Relaxed surfaces of RbPrZnS3 (Cmcm)

Miller indices refer to the conventional cell with roughly a = 4.1 Å, b = 14.6 Å, c = 10.8 Å. A slab's termination, or an adsorbate's site, needn't be the most stable one. Unless it was free, the lattice is the bulk crystal's, which may come from another functional.

A (010) slab (4 Pr, 4 Rb, 12 S and 4 Zn atoms), relaxed in r2SCAN+rVV10:
24
Lattice="4.1126 0 0 0 10.9632 0 0 0 30.5627" pbc="T T F"
Rb 0 2.741 8.265
S 2.056 0.83 9.875
S 2.056 4.652 9.875
S 0 8.222 10.85
Zn 2.056 2.741 11.181
Pr 0 5.533 11.679
Pr 0 10.912 11.679
Zn 2.056 8.222 12.205
S 0 2.741 12.511
S 2.056 6.274 13.476
S 2.056 10.171 13.476
Rb 2.056 2.741 15.171
Rb 0 8.222 15.392
S 0 0.792 17.087
S 0 4.689 17.087
S 2.056 8.222 18.051
Zn 0 2.741 18.358
Pr 2.056 0.052 18.883
Pr 2.056 5.43 18.883
Zn 0 8.222 19.382
S 2.056 2.741 19.713
S 0 6.312 20.688
S 0 10.133 20.688
Rb 2.056 8.222 22.297

A (130) slab (8 Pr, 8 Rb, 24 S and 8 Zn atoms), relaxed in r2SCAN+rVV10:
48
Lattice="9.4813 0 0 0 10.9632 0 0 0 27.632" pbc="T T F"
Rb 0.098 2.741 8.418
Zn 5.838 2.741 8.385
S 6.804 0.766 8.539
S 6.804 4.716 8.539
S 3.476 2.741 8.71
Pr 4.276 5.492 9.338
Pr 4.276 10.953 9.338
S 1.511 6.216 9.482
S 1.511 10.229 9.482
Rb 8.161 8.222 9.579
S 4.725 8.222 9.744
Zn 2.388 8.222 10.187
Zn 3.214 2.741 11.105
Rb 7.03 2.741 11.623
S 0.858 2.741 11.734
S 4.191 0.801 11.942
S 4.191 4.681 11.942
Pr 1.419 5.511 12.235
Pr 1.419 10.934 12.235
S 8.202 6.265 12.638
S 8.202 10.179 12.638
S 2.024 8.222 12.777
Rb 5.42 8.222 12.936
Zn 9.135 8.222 13.412
Zn 0.579 2.741 14.22
Rb 4.294 2.741 14.696
S 7.69 2.741 14.855
S 1.511 0.784 14.994
S 1.511 4.698 14.994
Pr 8.295 0.03 15.397
Pr 8.295 5.452 15.397
S 5.523 6.282 15.69
S 5.523 10.162 15.69
S 8.856 8.222 15.898
Rb 2.684 8.222 16.009
Zn 6.5 8.222 16.527
Zn 7.326 2.741 17.446
S 4.989 2.741 17.888
S 8.203 0.735 18.15
Rb 1.553 2.741 18.053
S 8.203 4.747 18.15
Pr 5.437 0.01 18.294
Pr 5.437 5.471 18.294
S 6.238 8.222 18.922
S 2.91 6.247 19.093
S 2.91 10.197 19.093
Rb 0.135 8.222 19.214
Zn 3.876 8.222 19.247

A (041) slab (6 Pr, 6 Rb, 18 S and 6 Zn atoms), relaxed in r2SCAN+rVV10 with the first 17 atoms held:
36
Lattice="4.1126 0 0 2.0563 23.0782 0 0 0 29.1063" pbc="T T F"
S 2.056 20.013 12.269
S 2.056 14.297 12.432
Pr 2.056 17.155 12.35
S 4.113 10.63 12.589
Rb 4.113 3.053 13.33
S 4.113 6.928 13.805
Zn 4.113 14.733 13.76
Pr 2.056 11.947 14.06
S 4.113 16.966 14.316
Zn 4.113 9.161 14.36
Rb 4.113 20.841 14.791
S 4.113 13.264 15.531
S 2.056 9.597 15.689
Pr 2.056 6.739 15.771
S 2.056 3.881 15.852
S 4.113 0.214 16.01
Rb 2.056 15.715 16.75
Rb 2.056 18.846 8.238
S 4.113 21.209 9.215
S 4.113 17.481 10.317
Pr 2.056 22.459 10.861
Zn 4.113 19.669 10.954
S 2.056 0.978 11.736
Rb 2.056 8.358 11.654
Zn 4.113 4.27 17.122
S 2.056 19.532 17.173
Pr 2.056 1.406 17.549
S 4.113 6.508 17.719
Zn 2.056 21.739 17.798
S 4.113 2.878 18.936
S 4.113 22.193 19.077
Pr 4.113 19.337 19.235
S 4.113 16.309 19.297
Rb 2.056 5.195 19.933
Zn 2.056 16.95 20.183
S 2.056 18.989 21.093

A (011) slab (6 Pr, 6 Rb, 18 S and 6 Zn atoms), relaxed in r2SCAN+rVV10:
36
Lattice="4.1126 0 0 0 18.0985 0 0 0 29.6921" pbc="T T F"
Zn 0 0.284 8.229
S 2.056 1.332 8.567
S 0 16.183 8.731
S 2.056 6.118 10.007
Rb 0 3.376 10.433
Pr 2.056 17.093 10.412
Pr 0 8.089 10.52
S 2.056 9.922 10.639
Rb 0 12.445 10.88
S 0 0.017 12.157
S 2.056 14.821 12.162
Zn 2.056 5.947 12.275
Zn 0 15.976 12.982
S 2.056 3.817 13.149
S 0 7.101 13.13
S 0 11.936 14.408
Pr 0 4.817 14.846
Rb 2.056 9.185 14.826
Pr 2.056 13.866 14.846
Rb 2.056 0.448 14.866
S 0 15.796 15.284
S 2.056 5.816 16.543
S 0 2.532 16.562
Zn 0 11.756 16.71
Zn 2.056 3.687 17.417
S 0 9.617 17.535
S 2.056 12.911 17.53
Rb 0 15.286 18.812
S 2.056 17.81 19.053
Pr 0 1.545 19.172
Rb 0 6.257 19.259
Pr 2.056 10.638 19.28
S 2.056 3.516 19.685
S 0 11.549 20.961
S 2.056 8.301 21.125
Zn 0 9.35 21.463
